Relaxed structures from a DFT study of N on C's site at the C core of the basal 90° Shockley partial in SiC (P63mc)

They can include metastable forms and reference structures, such as a clean host or a free molecule. Learned potentials proposed many of the starting structures, and made any amorphous part.

The defect in the dipole's cell (C447NSi448, charge -1), relaxed in r2SCAN:
896
Lattice="19.5527 -20.1928 -1.5565 17.7566 20.1928 1.5522 0 0 12.3107" pbc="T T T"
C 8.888 -5.481 -0.053
Si 8.875 -2.327 -0.117
C 17.576 -17.964 -0.011
Si 19.369 -17.342 -0.006
C 19.454 -15.448 -0.008
Si 15.939 -14.791 -0.01
Si 21.244 -14.826 -0.008
C 15.969 -12.901 -0.011
C 21.283 -12.921 -0.011
Si 14.205 -12.268 -0.011
Si 19.513 -12.287 -0.011
Si 24.854 -12.315 -0.018
C 14.203 -10.394 -0.013
C 19.521 -10.395 -0.012
C 24.866 -10.401 -0.013
Si 12.427 -9.777 -0.013
Si 17.743 -9.762 -0.012
Si 23.085 -9.758 -0.012
Si 28.433 -9.766 -0.016
C 12.41 -7.903 -0.019
C 17.722 -7.87 -0.013
C 23.077 -7.846 -0.011
C 28.442 -7.835 -0.009
Si 8.885 -7.331 -0.03
Si 14.169 -7.27 -0.014
Si 19.491 -7.24 -0.012
Si 24.859 -7.201 -0.01
Si 30.234 -7.209 -0.017
C 14.129 -5.396 -0.014
C 19.439 -5.35 -0.012
C 24.831 -5.287 -0.005
C 30.259 -5.29 -0.021
Si 5.407 -4.807 -0.01
Si 10.633 -4.818 -0.032
Si 15.873 -4.742 -0.013
Si 21.204 -4.706 -0.013
Si 32.079 -4.691 -0.01
Si 26.62 -4.62 0.03
C 10.62 -2.96 -0.042
C 5.483 -2.925 -0.001
C 15.777 -2.853 -0.011
C 21.092 -2.811 -0.016
C 32.16 -2.784 -0.015
Si 3.785 -2.235 0.022
Si 13.985 -2.245 -0.012
Si 19.272 -2.197 -0.012
Si 24.645 -2.116 0.009
Si 30.374 -2.107 -0.028
C 13.784 -0.361 0.008
C 19.068 -0.312 -0.01
C 36.004 -0.303 -0.002
C 26.566 -2.684 0.09
C 4.038 -0.348 0.081
Si 5.951 0.22 0.134
Si 27.172 0.54 0.369
Si 9.313 0.198 1.264
C 8.049 -3.063 1.422
Si 25.083 0.537 1.4
C 20.227 -17.98 1.537
C 22.118 -15.466 1.533
C 16.805 -15.429 1.528
Si 23.922 -14.856 1.526
Si 18.584 -14.807 1.529
C 13.326 -12.877 1.528
C 18.622 -12.91 1.528
C 23.954 -12.941 1.524
Si 16.856 -12.277 1.527
Si 22.18 -12.297 1.527
C 11.549 -10.403 1.526
C 16.859 -10.394 1.526
C 22.191 -10.395 1.527
C 27.54 -10.412 1.523
Si 9.772 -9.796 1.525
Si 15.083 -9.769 1.526
Si 20.409 -9.762 1.527
Si 25.761 -9.758 1.525
C 9.763 -7.933 1.515
C 15.062 -7.886 1.523
C 20.393 -7.862 1.527
C 25.763 -7.834 1.529
Si 11.523 -7.3 1.52
Si 16.824 -7.252 1.525
Si 22.169 -7.226 1.528
Si 27.549 -7.191 1.534
C 6.246 -5.464 1.527
C 11.498 -5.434 1.517
C 16.774 -5.368 1.526
C 22.121 -5.331 1.528
C 27.557 -5.27 1.546
Si 8.02 -4.883 1.483
Si 13.235 -4.77 1.522
Si 18.527 -4.724 1.526
Si 23.894 -4.677 1.531
Si 29.384 -4.657 1.532
C 13.157 -2.884 1.527
C 18.416 -2.832 1.526
C 23.78 -2.782 1.532
C 29.454 -2.759 1.533
Si 11.373 -2.283 1.513
Si 16.611 -2.214 1.53
Si 21.943 -2.175 1.528
Si 33.114 -2.173 1.529
C 11.137 -0.411 1.544
C 16.399 -0.329 1.544
C 21.701 -0.292 1.525
C 33.355 -0.28 1.502
Si 19.902 0.329 1.532
Si 35.157 0.337 1.527
Si 29.925 0.397 1.524
C 8.96 2.104 1.454
C 14.384 2.176 1.536
C 19.731 2.221 1.534
C 24.914 2.388 1.548
Si 10.744 2.734 1.508
Si 16.154 2.818 1.534
Si 21.473 2.866 1.535
Si 31.857 2.897 1.545
C 10.692 4.648 1.524
C 5.249 4.691 1.541
C 16.07 4.71 1.536
C 21.4 4.751 1.542
C 31.92 4.784 1.544
Si 7.059 5.299 1.513
Si 12.468 5.306 1.532
Si 17.839 5.354 1.538
Si 23.149 5.407 1.549
Si 28.427 5.464 1.548
C 7.078 7.225 1.529
C 12.445 7.22 1.537
C 17.799 7.249 1.541
C 23.12 7.285 1.547
C 28.427 7.328 1.543
Si 10.655 7.846 1.535
Si 16.012 7.866 1.54
Si 21.343 7.889 1.543
Si 26.652 7.923 1.549
C 10.658 9.767 1.541
C 16.006 9.762 1.543
C 21.328 9.765 1.543
C 26.645 9.783 1.54
Si 14.228 10.398 1.543
Si 19.558 10.397 1.544
Si 24.869 10.392 1.542
C 14.249 12.306 1.547
C 19.569 12.286 1.546
C 24.868 12.259 1.54
Si 16.038 12.928 1.548
Si 21.346 12.901 1.546
C 21.385 14.781 1.55
C 2.88 -2.873 1.552
Si 6.368 -2.362 1.554
Si 27.662 -2.093 1.606
C 1.334 -0.318 1.558
Si 3.147 0.298 1.574
Si 14.567 0.282 1.559
C 3.35 2.192 1.558
C 30.082 2.291 1.558
Si 5.186 2.784 1.552
Si 26.664 2.995 1.6
C 26.667 4.85 1.573
C 16.092 14.822 1.551
Si 17.889 15.449 1.553
C 17.998 17.345 1.561
Si 16.252 17.994 1.556
C 28.155 -0.238 1.737
C 6.724 -0.532 1.809
C 8.259 -0.532 2.579
Si 8.791 -2.357 2.937
C 8.877 -5.487 3.038
Si 10.611 -4.818 3.049
Si 24.687 -2.12 3.041
C 24.418 -0.236 2.997
C 30.817 -0.248 3.015
Si 22.562 0.361 3.042
Si 7.943 2.716 2.991
C 7.953 4.642 3.037
C 17.57 -17.962 3.067
Si 19.364 -17.34 3.072
C 19.45 -15.446 3.069
Si 15.949 -14.778 3.068
Si 21.241 -14.823 3.069
C 15.976 -12.893 3.067
C 21.281 -12.919 3.066
Si 14.208 -12.27 3.068
Si 19.511 -12.287 3.067
Si 24.856 -12.315 3.06
C 14.205 -10.397 3.066
C 19.52 -10.394 3.066
C 24.867 -10.401 3.064
Si 12.43 -9.782 3.063
Si 17.741 -9.764 3.066
Si 23.085 -9.758 3.066
Si 28.433 -9.765 3.065
C 12.414 -7.913 3.055
C 17.72 -7.872 3.065
C 23.078 -7.846 3.066
C 28.441 -7.833 3.074
Si 8.882 -7.337 3.055
Si 14.17 -7.273 3.059
Si 19.489 -7.241 3.065
Si 24.86 -7.202 3.067
Si 30.234 -7.209 3.075
C 14.13 -5.398 3.057
C 19.437 -5.351 3.065
C 24.834 -5.291 3.067
C 30.261 -5.291 3.084
Si 5.404 -4.818 3.077
Si 15.872 -4.741 3.063
Si 21.201 -4.708 3.066
Si 32.086 -4.698 3.075
Si 26.623 -4.622 3.074
C 5.481 -2.945 3.096
C 10.567 -2.93 3.054
C 15.77 -2.85 3.066
C 21.085 -2.816 3.065
C 32.179 -2.803 3.08
C 26.574 -2.689 3.077
Si 3.777 -2.248 3.093
Si 13.973 -2.243 3.069
Si 19.267 -2.198 3.065
Si 30.411 -2.111 3.07
C 3.958 -0.351 3.123
C 13.706 -0.363 3.119
C 19.055 -0.314 3.062
C 35.992 -0.302 3.078
Si 11.82 0.217 3.143
Si 0.498 0.321 3.098
Si 17.253 0.311 3.07
Si 32.56 0.362 3.053
C 6.064 2.128 3.084
C 11.667 2.118 3.078
C 17.076 2.205 3.07
C 22.36 2.248 3.076
C 32.708 2.257 3.077
C 27.528 2.38 3.147
Si 2.487 2.828 3.098
Si 13.454 2.778 3.078
Si 18.829 2.844 3.07
Si 24.074 2.932 3.098
Si 34.483 2.873 3.078
Si 29.277 3.003 3.093
C 13.38 4.678 3.074
C 18.744 4.731 3.075
C 24.034 4.803 3.099
C 29.301 4.855 3.083
Si 9.76 5.268 3.061
Si 15.158 5.332 3.076
Si 20.503 5.375 3.079
Si 25.785 5.449 3.106
Si 31.07 5.442 3.082
C 9.759 7.202 3.073
C 15.123 7.237 3.079
C 20.465 7.263 3.081
C 25.771 7.315 3.091
Si 7.979 7.856 3.071
Si 13.333 7.855 3.078
Si 18.684 7.878 3.08
Si 23.995 7.908 3.086
Si 29.311 7.927 3.082
C 13.331 9.764 3.082
C 18.672 9.764 3.082
C 23.984 9.773 3.081
Si 11.552 10.414 3.08
Si 16.898 10.398 3.082
Si 22.21 10.392 3.082
C 11.567 12.34 3.085
C 16.916 12.296 3.085
C 22.213 12.268 3.084
Si 13.365 12.948 3.084
Si 18.698 12.918 3.086
Si 23.986 12.869 3.08
C 13.409 14.85 3.086
C 18.749 14.806 3.091
Si 20.536 15.428 3.091
Si 15.219 15.466 3.089
C 15.323 17.365 3.091
Si 18.906 17.979 3.101
Si 5.756 0.234 3.176
Si 27.876 0.567 3.442
Si 8.319 0.205 4.346
C 8.05 -3.01 4.528
Si 29.969 0.543 4.473
C 8.793 2.079 4.525
C 20.223 -17.977 4.61
Si 22.033 -17.358 4.615
C 22.116 -15.462 4.607
C 16.803 -15.432 4.608
Si 23.919 -14.85 4.602
Si 18.583 -14.808 4.609
C 13.323 -12.885 4.607
C 18.622 -12.911 4.607
C 23.952 -12.938 4.6
Si 16.856 -12.277 4.607
Si 22.179 -12.296 4.604
C 11.551 -10.403 4.603
C 16.859 -10.394 4.606
C 22.191 -10.394 4.605
C 27.539 -10.413 4.601
Si 9.773 -9.803 4.602
Si 15.083 -9.768 4.604
Si 20.41 -9.761 4.605
Si 25.761 -9.757 4.604
C 9.766 -7.944 4.591
C 15.061 -7.885 4.601
C 20.394 -7.86 4.604
C 25.761 -7.832 4.607
Si 11.526 -7.313 4.59
Si 16.823 -7.252 4.603
Si 22.171 -7.224 4.605
Si 27.544 -7.182 4.613
C 6.253 -5.464 4.608
C 11.505 -5.451 4.582
C 16.773 -5.368 4.602
C 22.128 -5.326 4.604
C 27.535 -5.246 4.625
Si 8.017 -4.866 4.571
Si 13.245 -4.79 4.598
Si 18.527 -4.725 4.603
Si 23.906 -4.67 4.604
Si 29.339 -4.607 4.609
C 2.879 -2.867 4.632
C 13.18 -2.911 4.603
C 18.416 -2.833 4.604
C 23.815 -2.766 4.595
C 29.336 -2.631 4.605
Si 11.407 -2.359 4.62
Si 6.368 -2.299 4.63
Si 16.614 -2.215 4.604
Si 21.956 -2.173 4.596
Si 33.124 -2.174 4.61
C 1.347 -0.317 4.647
C 16.418 -0.329 4.607
C 21.705 -0.292 4.571
C 33.354 -0.281 4.608
Si 14.603 0.288 4.616
Si 19.905 0.329 4.588
Si 35.152 0.338 4.618
Si 25.123 0.388 4.597
C 3.362 2.189 4.642
C 14.406 2.181 4.608
C 19.728 2.221 4.607
C 24.961 2.287 4.63
C 30.141 2.393 4.622
Si 10.684 2.674 4.595
Si 5.201 2.779 4.639
Si 16.167 2.824 4.609
Si 21.467 2.867 4.611
Si 31.891 2.94 4.618
C 10.657 4.614 4.607
C 5.255 4.687 4.623
C 16.077 4.714 4.613
C 21.397 4.752 4.617
C 26.665 4.837 4.649
C 31.94 4.812 4.62
Si 7.065 5.29 4.595
Si 12.453 5.29 4.61
Si 17.843 5.357 4.615
Si 23.143 5.419 4.625
Si 28.427 5.453 4.631
C 7.08 7.22 4.608
C 12.437 7.212 4.615
C 17.801 7.252 4.618
C 23.117 7.293 4.624
C 28.427 7.321 4.624
Si 10.652 7.848 4.613
Si 16.015 7.869 4.617
Si 21.341 7.892 4.621
Si 26.653 7.92 4.627
C 10.657 9.769 4.618
C 16.007 9.764 4.62
C 21.327 9.767 4.621
C 26.645 9.779 4.618
Si 14.229 10.402 4.62
Si 19.556 10.397 4.622
Si 24.868 10.388 4.62
C 14.249 12.309 4.623
C 19.568 12.285 4.625
C 24.865 12.255 4.618
Si 16.038 12.929 4.624
Si 21.344 12.898 4.624
C 16.091 14.823 4.628
C 21.382 14.776 4.629
Si 17.888 15.451 4.63
C 17.996 17.348 4.638
Si 16.248 17.995 4.633
Si 27.382 -2.064 4.672
C 6.568 -0.403 4.73
Si 3.17 0.296 4.676
Si 26.671 2.976 4.674
C 11.019 -0.531 4.822
C 26.897 -0.232 4.798
C 9.477 -0.552 5.553
Si 8.969 -2.382 5.995
C 17.575 -17.964 6.144
C 19.453 -15.448 6.148
Si 15.939 -14.792 6.146
Si 21.243 -14.825 6.148
C 15.97 -12.901 6.145
C 21.283 -12.921 6.145
Si 14.206 -12.269 6.144
Si 19.512 -12.287 6.145
Si 24.854 -12.315 6.139
C 14.204 -10.396 6.143
C 19.521 -10.395 6.144
C 24.866 -10.401 6.142
Si 12.428 -9.781 6.143
Si 17.742 -9.763 6.143
Si 23.085 -9.758 6.143
Si 28.433 -9.766 6.14
C 12.41 -7.907 6.139
C 17.721 -7.871 6.141
C 23.077 -7.846 6.144
C 28.442 -7.834 6.147
Si 8.882 -7.347 6.128
Si 14.17 -7.275 6.141
Si 19.491 -7.24 6.142
Si 24.859 -7.2 6.146
Si 30.234 -7.209 6.139
C 8.888 -5.502 6.105
C 14.131 -5.4 6.141
C 19.44 -5.351 6.141
C 24.831 -5.287 6.15
C 30.259 -5.29 6.135
Si 10.642 -4.879 6.139
Si 5.405 -4.811 6.145
Si 15.875 -4.744 6.142
Si 21.205 -4.707 6.142
Si 32.079 -4.691 6.145
C 10.653 -3.051 6.146
C 15.78 -2.855 6.144
C 21.094 -2.811 6.137
C 32.16 -2.784 6.14
Si 13.993 -2.249 6.144
Si 19.275 -2.197 6.139
Si 30.373 -2.107 6.127
C 19.078 -0.312 6.136
C 24.239 -0.261 6.1
C 30.639 -0.215 6.079
Si 17.269 0.313 6.141
Si 22.496 0.351 6.123
Si 32.493 0.373 6.126
C 11.699 2.12 6.132
C 17.081 2.206 6.148
C 22.35 2.247 6.146
Si 7.956 2.716 6.109
Si 13.474 2.793 6.14
Si 18.833 2.843 6.149
C 7.959 4.642 6.134
C 13.387 4.688 6.148
Si 9.761 5.273 6.145
Si 7.979 7.857 6.149
Si 19.368 -17.342 6.15
Si 26.62 -4.62 6.185
C 5.479 -2.928 6.154
C 26.566 -2.684 6.245
Si 3.781 -2.238 6.177
Si 24.645 -2.116 6.164
C 13.803 -0.362 6.157
C 4.034 -0.346 6.238
C 35.998 -0.303 6.151
Si 11.999 0.228 6.204
Si 0.485 0.323 6.169
C 6.095 2.141 6.197
C 32.696 2.259 6.156
C 27.516 2.357 6.226
Si 24.068 2.936 6.152
Si 34.48 2.87 6.16
Si 29.269 2.951 6.176
C 18.747 4.731 6.154
C 24.031 4.805 6.157
C 29.294 4.824 6.169
Si 15.163 5.337 6.15
Si 20.505 5.374 6.157
Si 25.784 5.447 6.18
Si 31.064 5.43 6.16
C 9.76 7.205 6.151
C 15.126 7.239 6.155
C 20.466 7.263 6.16
C 25.771 7.313 6.168
Si 13.334 7.855 6.153
Si 18.685 7.879 6.158
Si 23.995 7.906 6.164
Si 29.312 7.927 6.16
C 13.333 9.762 6.157
C 18.672 9.765 6.16
C 23.984 9.771 6.16
Si 11.554 10.41 6.158
Si 16.898 10.398 6.16
Si 22.211 10.392 6.16
C 11.573 12.329 6.163
C 16.916 12.296 6.163
C 22.215 12.269 6.162
Si 13.367 12.946 6.164
Si 18.697 12.918 6.164
Si 23.99 12.868 6.159
C 13.414 14.846 6.168
C 18.748 14.807 6.169
Si 20.534 15.43 6.17
Si 15.221 15.465 6.168
C 15.328 17.363 6.172
Si 18.905 17.98 6.181
Si 5.919 0.242 6.307
Si 27.172 0.54 6.525
Si 9.418 0.198 7.404
C 8.069 -3.023 7.54
Si 8.027 -4.868 7.626
Si 25.082 0.536 7.556
C 8.977 2.091 7.586
C 20.226 -17.98 7.692
C 22.118 -15.466 7.689
C 16.805 -15.43 7.684
Si 23.921 -14.856 7.684
Si 18.584 -14.807 7.685
C 13.326 -12.877 7.684
C 18.622 -12.91 7.684
C 23.953 -12.941 7.68
Si 16.857 -12.278 7.683
Si 22.179 -12.297 7.683
C 11.55 -10.403 7.683
C 16.86 -10.395 7.681
C 22.191 -10.395 7.683
C 27.54 -10.413 7.679
Si 9.773 -9.799 7.683
Si 15.084 -9.77 7.682
Si 20.409 -9.762 7.683
Si 25.761 -9.759 7.681
C 9.765 -7.936 7.674
C 15.063 -7.888 7.679
C 20.392 -7.862 7.682
C 25.763 -7.834 7.684
Si 11.527 -7.31 7.686
Si 16.825 -7.253 7.68
Si 22.169 -7.227 7.683
Si 27.549 -7.191 7.69
C 6.254 -5.456 7.68
C 11.507 -5.449 7.69
C 16.777 -5.37 7.68
C 22.121 -5.331 7.683
C 27.557 -5.27 7.701
Si 13.243 -4.778 7.681
Si 18.531 -4.726 7.68
Si 23.894 -4.677 7.686
Si 29.384 -4.657 7.688
C 2.873 -2.874 7.702
C 13.176 -2.892 7.686
C 18.426 -2.834 7.679
C 23.78 -2.782 7.687
C 29.454 -2.759 7.689
Si 6.368 -2.354 7.696
Si 11.403 -2.303 7.675
Si 16.626 -2.215 7.68
Si 21.944 -2.175 7.682
Si 33.113 -2.173 7.684
C 11.195 -0.418 7.743
C 1.32 -0.317 7.706
C 16.441 -0.329 7.68
C 21.702 -0.293 7.679
C 33.354 -0.28 7.657
Si 3.124 0.303 7.723
Si 14.637 0.29 7.688
Si 19.904 0.328 7.685
Si 35.156 0.337 7.682
Si 29.925 0.396 7.68
C 3.343 2.196 7.71
C 14.403 2.182 7.684
C 19.732 2.221 7.689
C 30.083 2.291 7.714
C 24.913 2.388 7.704
Si 10.765 2.744 7.67
Si 5.178 2.798 7.708
Si 16.167 2.825 7.687
Si 21.473 2.866 7.69
Si 31.857 2.897 7.7
C 5.245 4.7 7.696
C 10.694 4.652 7.684
C 16.076 4.716 7.69
C 21.4 4.751 7.697
C 31.921 4.783 7.699
C 26.667 4.85 7.729
Si 7.058 5.299 7.672
Si 12.473 5.311 7.689
Si 17.843 5.357 7.693
Si 23.15 5.406 7.705
Si 28.427 5.463 7.704
C 7.078 7.225 7.685
C 12.445 7.223 7.693
C 17.801 7.252 7.696
C 23.121 7.285 7.703
C 28.427 7.328 7.699
Si 10.655 7.847 7.692
Si 16.014 7.869 7.695
Si 21.343 7.889 7.699
Si 26.652 7.921 7.705
C 10.658 9.768 7.697
C 16.007 9.763 7.698
C 21.329 9.766 7.699
C 26.644 9.78 7.697
Si 14.228 10.399 7.698
Si 19.557 10.397 7.7
Si 24.868 10.387 7.698
C 14.249 12.306 7.702
C 19.569 12.286 7.702
C 24.865 12.252 7.696
Si 16.038 12.928 7.703
Si 21.346 12.9 7.701
C 16.091 14.822 7.707
C 21.384 14.779 7.705
Si 17.887 15.449 7.708
C 17.993 17.345 7.715
Si 16.249 17.994 7.71
Si 27.662 -2.093 7.762
Si 26.664 2.995 7.756
C 6.739 -0.52 7.925
C 28.155 -0.238 7.893
C 8.277 -0.524 8.669
Si 8.796 -2.338 9.091
Si 7.944 2.693 9.146
C 17.571 -17.963 9.224
Si 19.365 -17.342 9.229
C 19.451 -15.447 9.225
Si 15.949 -14.778 9.224
Si 21.242 -14.824 9.226
C 15.976 -12.893 9.223
C 21.282 -12.921 9.222
Si 14.208 -12.27 9.224
Si 19.511 -12.287 9.223
Si 24.857 -12.318 9.216
C 14.206 -10.397 9.222
C 19.52 -10.395 9.222
C 24.868 -10.402 9.22
Si 12.431 -9.783 9.222
Si 17.742 -9.764 9.221
Si 23.086 -9.759 9.221
Si 28.433 -9.766 9.22
C 12.417 -7.914 9.219
C 17.721 -7.872 9.22
C 23.077 -7.846 9.222
C 28.442 -7.834 9.229
Si 8.883 -7.324 9.208
Si 14.173 -7.274 9.217
Si 19.49 -7.241 9.221
Si 24.86 -7.202 9.223
Si 30.234 -7.209 9.231
C 8.879 -5.465 9.187
C 14.137 -5.399 9.215
C 19.438 -5.352 9.221
C 24.833 -5.291 9.223
C 30.261 -5.291 9.24
Si 5.403 -4.814 9.227
Si 10.616 -4.8 9.213
Si 15.88 -4.744 9.219
Si 21.202 -4.708 9.221
Si 32.086 -4.698 9.231
Si 26.623 -4.622 9.23
C 5.476 -2.943 9.232
C 10.574 -2.898 9.212
C 15.791 -2.854 9.219
C 21.087 -2.816 9.22
C 32.179 -2.803 9.236
C 26.574 -2.689 9.233
Si 3.77 -2.247 9.238
Si 14.006 -2.242 9.221
Si 19.271 -2.199 9.221
Si 24.686 -2.12 9.197
Si 30.411 -2.111 9.226
C 13.823 -0.356 9.218
C 19.061 -0.315 9.219
C 35.991 -0.302 9.234
C 24.416 -0.236 9.153
C 30.817 -0.248 9.171
Si 17.263 0.311 9.225
Si 22.56 0.361 9.199
Si 32.56 0.362 9.209
C 6.058 2.132 9.224
C 11.695 2.1 9.231
C 17.079 2.205 9.226
C 22.359 2.247 9.232
C 32.708 2.257 9.233
Si 13.472 2.783 9.231
Si 18.831 2.844 9.227
Si 34.484 2.872 9.234
Si 29.277 3.003 9.248
C 7.955 4.629 9.188
C 13.386 4.68 9.227
C 18.746 4.731 9.231
C 29.301 4.855 9.238
Si 9.759 5.266 9.219
Si 15.162 5.334 9.231
Si 20.504 5.375 9.235
Si 31.071 5.441 9.238
C 9.758 7.201 9.229
C 15.125 7.238 9.234
C 20.465 7.263 9.237
C 25.771 7.315 9.248
Si 7.979 7.855 9.227
Si 13.333 7.855 9.235
Si 18.684 7.879 9.236
Si 23.995 7.908 9.242
Si 29.311 7.926 9.239
C 13.332 9.764 9.237
C 18.672 9.765 9.238
C 23.984 9.773 9.238
Si 11.552 10.414 9.236
Si 16.898 10.398 9.238
Si 22.211 10.393 9.238
C 11.567 12.34 9.24
C 16.916 12.296 9.241
C 22.216 12.271 9.24
Si 13.365 12.948 9.24
Si 18.697 12.918 9.242
Si 23.99 12.873 9.235
C 13.408 14.85 9.242
C 18.747 14.806 9.246
Si 20.533 15.427 9.246
Si 15.219 15.466 9.245
C 15.322 17.365 9.247
C 3.93 -0.35 9.252
Si 5.722 0.243 9.286
Si 12 0.211 9.268
Si 0.495 0.32 9.253
C 27.528 2.38 9.303
Si 2.486 2.828 9.254
Si 24.074 2.932 9.254
C 24.033 4.803 9.255
Si 25.785 5.449 9.262
Si 18.9 17.979 9.253
Si 27.876 0.567 9.598
Si 8.274 0.181 10.566
Si 29.969 0.543 10.628
C 9.766 -7.933 10.745
Si 11.525 -7.298 10.749
C 11.505 -5.432 10.74
Si 8.013 -4.843 10.723
C 8.036 -2.994 10.669
C 13.184 -2.905 10.749
Si 11.425 -2.275 10.749
N 11.457 -0.515 10.749
C 21.702 -0.293 10.73
Si 19.9 0.328 10.749
C 8.795 2.06 10.678
Si 10.678 2.651 10.739
C 20.227 -17.979 10.767
C 22.118 -15.466 10.763
C 16.803 -15.432 10.763
Si 23.922 -14.856 10.757
Si 18.584 -14.808 10.765
C 13.322 -12.884 10.763
C 18.622 -12.911 10.763
C 23.953 -12.941 10.755
Si 16.856 -12.277 10.763
Si 22.18 -12.298 10.76
C 11.55 -10.402 10.76
C 16.859 -10.394 10.761
C 22.192 -10.395 10.76
C 27.539 -10.415 10.755
Si 9.773 -9.796 10.757
Si 15.084 -9.767 10.76
Si 20.41 -9.761 10.76
Si 25.762 -9.758 10.759
C 15.062 -7.885 10.758
C 20.394 -7.86 10.76
C 25.761 -7.832 10.762
Si 16.824 -7.252 10.759
Si 22.171 -7.224 10.761
Si 27.544 -7.182 10.768
C 6.252 -5.458 10.76
C 16.775 -5.369 10.76
C 22.128 -5.326 10.76
C 27.535 -5.246 10.78
Si 13.248 -4.777 10.751
Si 18.529 -4.725 10.76
Si 23.906 -4.67 10.76
Si 29.338 -4.607 10.765
C 2.883 -2.866 10.784
C 18.421 -2.834 10.761
C 23.814 -2.766 10.751
C 29.336 -2.631 10.761
Si 6.351 -2.287 10.767
Si 16.62 -2.216 10.763
Si 21.955 -2.173 10.753
Si 33.125 -2.174 10.766
Si 27.382 -2.064 10.828
C 6.477 -0.401 10.802
C 1.347 -0.318 10.8
C 16.43 -0.332 10.768
C 33.355 -0.281 10.764
Si 3.175 0.291 10.829
Si 14.621 0.282 10.774
Si 35.155 0.338 10.776
Si 25.123 0.388 10.752
C 3.364 2.185 10.795
C 14.409 2.177 10.765
C 19.726 2.22 10.765
C 24.961 2.286 10.785
C 30.141 2.394 10.777
Si 5.206 2.768 10.793
Si 16.168 2.822 10.767
Si 21.466 2.866 10.768
Si 31.891 2.94 10.774
Si 26.67 2.976 10.83
C 10.657 4.602 10.757
C 5.256 4.681 10.778
C 16.077 4.712 10.769
C 21.397 4.752 10.773
C 26.664 4.837 10.804
C 31.94 4.812 10.775
Si 7.066 5.281 10.75
Si 12.451 5.283 10.764
Si 17.843 5.356 10.771
Si 23.143 5.419 10.781
Si 28.427 5.453 10.787
C 7.081 7.215 10.762
C 12.436 7.208 10.77
C 17.801 7.251 10.774
C 23.116 7.293 10.78
C 28.427 7.321 10.779
Si 10.652 7.846 10.768
Si 16.014 7.867 10.773
Si 21.341 7.892 10.777
Si 26.652 7.921 10.783
C 10.658 9.768 10.773
C 16.007 9.763 10.776
C 21.327 9.768 10.777
C 26.644 9.781 10.775
Si 14.229 10.401 10.776
Si 19.556 10.397 10.777
Si 24.87 10.392 10.776
C 14.249 12.309 10.779
C 19.568 12.286 10.78
C 24.868 12.261 10.773
Si 16.038 12.929 10.78
Si 21.344 12.9 10.779
C 16.091 14.823 10.783
C 21.382 14.777 10.782
Si 17.888 15.451 10.786
C 17.995 17.348 10.793
Si 16.247 17.995 10.789
C 26.897 -0.232 10.953
C 8.917 -0.553 12.032
C 30.639 -0.215 12.235
C 24.238 -0.261 12.256
Si 11.948 0.201 12.283
Si 0.495 0.321 12.327
Si 17.253 0.31 12.311
Si 22.495 0.351 12.279
Si 32.494 0.373 12.281
C 6.102 2.128 12.35
C 11.678 2.093 12.268
C 17.075 2.203 12.309
C 22.35 2.247 12.302
C 32.696 2.259 12.312
Si 7.958 2.7 12.267
Si 2.486 2.829 12.328
Si 13.459 2.775 12.292
Si 18.829 2.841 12.307
Si 24.068 2.936 12.307
Si 34.48 2.87 12.316
Si 29.269 2.951 12.331
C 7.959 4.636 12.288
C 13.38 4.675 12.303
C 18.745 4.729 12.31
C 24.031 4.805 12.313
C 29.294 4.824 12.324
Si 9.76 5.266 12.296
Si 15.158 5.33 12.306
Si 20.503 5.373 12.313
Si 25.784 5.447 12.336
Si 31.064 5.43 12.316
C 9.76 7.202 12.305
C 15.123 7.235 12.31
C 20.465 7.262 12.315
C 25.771 7.314 12.323
Si 7.979 7.854 12.303
Si 13.333 7.853 12.308
Si 18.684 7.878 12.314
Si 23.995 7.908 12.319
Si 29.311 7.929 12.316
C 13.333 9.761 12.312
C 18.671 9.764 12.316
C 23.984 9.774 12.315
Si 11.555 10.409 12.313
Si 16.897 10.398 12.315
Si 22.211 10.394 12.316
C 11.573 12.329 12.318
C 16.916 12.296 12.318
C 22.216 12.271 12.317
Si 13.367 12.946 12.32
Si 18.698 12.919 12.319
Si 23.991 12.875 12.314
C 13.414 14.846 12.324
C 18.749 14.808 12.323
Si 20.536 15.432 12.325
Si 15.222 15.465 12.324
C 15.329 17.363 12.328
Si 18.908 17.98 12.336
C 27.516 2.357 12.381
